Relaxed point defects in Sb4Se3S3 (P21/m)

Each is one defect in a periodic cell, named by the atoms that it adds and removes. Nearby atoms may have rearranged, and its site needn't be the most stable one. Unless it was free, the lattice is the bulk crystal's, which may come from another functional.

One Sb vacancy (S18Sb23Se18, net moment 1 μB), relaxed in r2SCAN+rVV10:
59
Lattice="11.3658 0 0.0043 0 11.7383 0 11.153 11.7383 11.8781" pbc="T T T"
Sb 9.378 0.981 0.341
Sb 9.418 4.882 0.327
Sb 9.444 8.799 0.322
S 4.312 0.983 0.543
S 4.313 4.868 0.519
S 4.291 8.809 0.572
S 10.693 2.933 1.363
S 10.702 6.849 1.378
S 10.688 10.75 1.377
Sb 6.076 2.926 1.706
Sb 6.052 6.838 1.7
Sb 6.055 10.763 1.716
Se 7.898 4.897 2.507
Se 7.887 8.793 2.487
Se 7.894 12.71 2.535
Se 13.377 6.845 3.432
Se 13.392 10.772 3.397
Se 13.377 14.695 3.38
Sb 11.5 4.881 4.231
Sb 11.559 8.811 4.223
Sb 11.512 12.715 4.225
Se 4.975 4.901 4.424
Se 4.98 8.832 4.408
Se 5.034 12.76 4.531
S 9.853 6.853 5.413
S 9.899 10.801 5.394
S 9.837 14.67 5.395
Sb 14.908 10.806 5.542
Sb 14.842 14.678 5.52
Sb 14.957 6.872 5.552
Sb 7.609 8.845 6.237
S 12.694 12.754 6.393
Sb 7.412 16.563 6.438
S 12.619 16.603 6.441
S 12.65 8.803 6.455
Se 7.303 12.719 6.878
Se 17.599 18.674 7.469
Se 17.586 10.738 7.556
Sb 10.945 10.799 7.605
Sb 10.905 14.75 7.597
Sb 10.938 18.633 7.625
Se 9.157 8.839 8.423
Se 9.06 12.724 8.512
Se 9.105 16.635 8.49
Se 14.703 14.664 9.316
Se 14.665 10.76 9.387
Se 14.684 18.581 9.39
Sb 16.491 12.687 10.195
Sb 16.505 16.642 10.175
Sb 16.496 20.533 10.229
S 11.839 12.71 10.414
S 11.876 16.634 10.443
S 11.872 20.526 10.461
S 18.238 18.582 11.331
S 18.295 14.666 11.358
S 18.252 22.497 11.358
Sb 13.106 14.664 11.467
Sb 13.075 22.505 11.527
Sb 13.111 18.574 11.556
